Relaxed structures: P-3m1 Ba5Nb4O15(0001) on C2/m NiPS3(001)

2 cells of Ba5Nb4O15(0001) on 1 of NiPS3(001), with [11-20] along [100]; the film is strained by +0.2% and +0.1% in the plane and +0.0% along its normal. The learned potential PET-MAD placed the film on the substrate, for up to three pairs of terminations. DFT then relaxed up to 6 Å on each side of the interface, with the rest of the substrate held and the rest of the film rigid, and the same atoms of each slab alone.

The interface (20 Ba, 16 Nb, 16 Ni, 60 O, 16 P and 48 S atoms), relaxed in r2SCAN+rVV10:
176
Lattice="5.8008 0 0 0 10.0412 0 0 0 60.48" pbc="T T F"
S 2.509 0.794 6.995
S 5.338 2.51 6.987
S 2.509 4.227 6.995
S 5.409 5.814 6.995
S 2.437 7.531 6.987
S 5.409 9.248 6.995
P 1.52 2.51 7.438
P 4.42 7.531 7.438
Ni 4.413 0.839 8.517
Ni 4.413 4.181 8.517
Ni 1.512 5.86 8.517
Ni 1.512 9.202 8.517
P 1.505 2.51 9.597
P 4.405 7.531 9.597
S 0.516 0.794 10.039
S 3.488 2.51 10.047
S 0.516 4.227 10.039
S 3.416 5.814 10.039
S 0.587 7.531 10.047
S 3.416 9.248 10.039
S 4.422 0.794 13.325
S 1.45 2.51 13.317
S 4.422 4.227 13.325
S 1.521 5.814 13.325
S 4.35 7.531 13.317
S 1.521 9.248 13.325
P 3.433 2.51 13.767
P 0.532 7.531 13.767
Ni 0.525 0.839 14.847
Ni 0.525 4.181 14.847
Ni 3.425 5.86 14.847
Ni 3.425 9.202 14.847
P 3.418 2.51 15.926
P 0.517 7.531 15.926
S 2.429 0.794 16.369
S 5.401 2.51 16.377
S 2.429 4.227 16.369
S 5.329 5.814 16.369
S 2.5 7.531 16.377
S 5.329 9.248 16.369
S 3.363 2.51 19.646
S 0.462 7.531 19.646
S 0.534 0.794 19.654
S 0.534 4.227 19.654
S 3.434 5.814 19.654
S 3.434 9.248 19.654
P 5.345 2.51 20.097
P 2.445 7.531 20.097
Ni 2.438 0.839 21.176
Ni 2.438 4.181 21.176
Ni 5.338 5.86 21.176
Ni 5.338 9.202 21.176
P 5.331 2.51 22.256
P 2.43 7.531 22.256
S 4.342 0.794 22.698
S 1.513 2.51 22.706
S 4.342 4.227 22.698
S 1.441 5.814 22.698
S 4.413 7.531 22.706
S 1.441 9.248 22.698
S 2.45 0.795 25.996
S 5.274 2.505 25.989
S 2.441 4.229 25.996
S 5.35 5.816 25.995
S 2.373 7.526 25.988
S 5.342 9.25 25.996
P 1.456 2.51 26.457
P 4.357 7.531 26.457
Ni 4.35 0.84 27.516
Ni 4.349 4.18 27.505
Ni 1.449 5.861 27.515
Ni 1.45 9.2 27.505
P 1.446 2.51 28.631
P 4.347 7.531 28.63
S 0.449 0.783 29.043
S 0.448 4.238 29.042
S 3.348 5.804 29.042
S 3.349 9.258 29.043
S 3.439 2.509 29.051
S 0.539 7.529 29.051
Ba 4.348 4.188 32.028
Ba 1.446 9.201 32.028
O 2.833 1.464 32.282
O 5.647 1.832 32.281
O 1.656 4.231 32.282
O 5.74 6.491 32.282
O 2.755 6.847 32.283
O 4.557 9.253 32.281
Nb 4.346 0.836 33.104
Nb 1.449 5.856 33.106
Ba 1.447 2.508 34.346
Ba 4.349 7.53 34.347
O 0.064 0.03 34.591
O 4.287 2.547 34.594
O 5.793 4.946 34.591
O 2.962 5.05 34.593
O 1.388 7.567 34.594
O 2.894 9.967 34.593
Nb 4.348 4.181 35.639
Nb 1.449 9.203 35.639
O 1.448 0.836 36.86
Ba 4.349 0.835 36.862
O 2.898 3.348 36.864
O 5.8 3.344 36.861
Ba 1.448 5.855 36.862
O 4.349 5.856 36.86
O 2.899 8.364 36.861
O 5.799 8.368 36.864
Nb 1.449 2.508 38.1
Nb 4.349 7.528 38.1
O 0.021 1.687 39.122
O 2.877 1.685 39.122
O 1.447 4.154 39.126
O 2.921 6.708 39.122
O 5.777 6.705 39.122
O 4.348 9.174 39.126
Ba 4.348 4.181 39.32
Ba 1.448 9.202 39.32
Nb 4.348 0.834 40.592
Nb 1.448 5.855 40.592
O 2.918 0.021 41.422
O 5.778 0.018 41.421
O 4.349 2.474 41.427
O 0.018 5.042 41.422
O 2.878 5.039 41.421
O 1.448 7.495 41.427
Ba 1.448 2.508 41.902
Ba 4.348 7.529 41.902
Ba 4.348 4.182 43.578
Ba 1.448 9.203 43.578
O 2.918 1.65 44.057
O 5.778 1.653 44.058
O 1.447 4.216 44.053
O 0.017 6.67 44.057
O 2.877 6.674 44.058
O 4.348 9.236 44.053
Nb 4.348 0.836 44.885
Nb 1.448 5.857 44.885
Ba 1.448 2.509 46.159
Ba 4.348 7.529 46.159
O 4.349 2.535 46.355
O 2.921 5.002 46.355
O 5.775 5.006 46.357
O 1.448 7.556 46.355
O 0.021 10.023 46.355
O 2.875 10.027 46.357
Nb 4.349 4.182 47.379
Nb 1.449 9.202 47.379
O 1.448 0.836 48.615
Ba 4.349 0.835 48.617
O 2.898 3.348 48.619
O 5.8 3.344 48.616
Ba 1.448 5.855 48.617
O 4.349 5.856 48.615
O 2.899 8.364 48.616
O 5.799 8.368 48.619
Nb 1.449 2.509 49.847
Nb 4.349 7.53 49.847
O 0.037 1.697 50.89
O 2.858 1.692 50.892
O 1.448 4.137 50.893
O 2.938 6.717 50.89
O 5.758 6.712 50.892
O 4.349 9.157 50.893
Ba 4.348 4.181 51.145
Ba 1.448 9.202 51.145
Nb 4.348 0.835 52.383
Nb 1.448 5.856 52.383
O 2.934 0.014 53.2
O 5.769 0.021 53.196
O 4.343 2.472 53.198
O 0.034 5.035 53.2
O 2.869 5.042 53.196
O 1.443 7.492 53.198
Ba 1.448 2.506 53.454
Ba 4.348 7.527 53.454

The strained slab of P-3m1 Ba5Nb4O15(0001) alone (20 Ba, 16 Nb and 60 O atoms), relaxed in r2SCAN+rVV10:
96
Lattice="5.8008 0 0 0 10.0412 0 0 0 34.56" pbc="T T F"
Ba 4.353 4.174 6.598
Ba 1.448 9.207 6.598
O 0.051 1.476 6.847
O 3.036 1.814 6.85
O 1.246 4.228 6.848
O 2.964 6.485 6.848
O 0.149 6.845 6.846
O 4.147 9.248 6.848
Nb 4.347 0.832 7.669
Nb 1.452 5.854 7.667
Ba 1.447 2.506 8.908
Ba 4.352 7.525 8.905
O 0.01 9.963 9.149
O 2.835 0.023 9.154
O 4.406 2.547 9.153
O 2.906 4.942 9.153
O 5.732 5.044 9.15
O 1.509 7.567 9.153
Nb 4.349 4.179 10.202
Nb 1.45 9.198 10.202
O 1.449 0.832 11.423
Ba 4.35 0.831 11.424
O 0 3.34 11.423
O 2.899 3.344 11.426
Ba 1.449 5.851 11.424
O 4.35 5.853 11.423
O 2.9 8.361 11.423
O 5.8 8.364 11.426
Nb 1.45 2.504 12.662
Nb 4.35 7.525 12.662
O 0.022 1.684 13.684
O 2.878 1.681 13.684
O 1.448 4.15 13.688
O 2.922 6.704 13.684
O 5.778 6.701 13.684
O 4.349 9.171 13.688
Ba 4.349 4.178 13.882
Ba 1.449 9.198 13.882
Nb 4.349 0.83 15.155
Nb 1.449 5.851 15.155
O 2.919 0.017 15.984
O 5.779 0.014 15.983
O 4.35 2.471 15.989
O 0.019 5.038 15.984
O 2.879 5.035 15.983
O 1.449 7.491 15.989
Ba 1.449 2.504 16.464
Ba 4.349 7.525 16.464
Ba 4.349 4.178 18.14
Ba 1.449 9.199 18.14
O 2.919 1.646 18.619
O 5.779 1.65 18.62
O 1.448 4.212 18.615
O 0.018 6.667 18.619
O 2.878 6.67 18.62
O 4.349 9.232 18.615
Nb 4.349 0.832 19.447
Nb 1.449 5.853 19.447
Ba 1.449 2.505 20.721
Ba 4.349 7.526 20.721
O 4.35 2.531 20.917
O 2.922 4.999 20.917
O 5.776 5.003 20.919
O 1.449 7.552 20.917
O 0.022 10.019 20.917
O 2.876 10.023 20.919
Nb 4.35 4.178 21.942
Nb 1.45 9.199 21.942
O 1.449 0.832 23.177
Ba 4.35 0.831 23.179
O 0 3.34 23.178
O 2.899 3.344 23.181
Ba 1.449 5.851 23.179
O 4.35 5.853 23.177
O 2.9 8.361 23.178
O 5.8 8.364 23.181
Nb 1.45 2.506 24.409
Nb 4.35 7.526 24.409
O 0.038 1.693 25.453
O 2.859 1.688 25.454
O 1.45 4.133 25.455
O 2.939 6.714 25.453
O 5.759 6.708 25.454
O 4.35 9.153 25.455
Ba 4.349 4.178 25.707
Ba 1.449 9.198 25.707
Nb 4.349 0.832 26.945
Nb 1.449 5.852 26.945
O 2.935 0.01 27.762
O 5.771 0.017 27.758
O 4.344 2.468 27.761
O 0.035 5.031 27.762
O 2.87 5.038 27.758
O 1.444 7.489 27.761
Ba 1.449 2.503 28.016
Ba 4.349 7.523 28.016
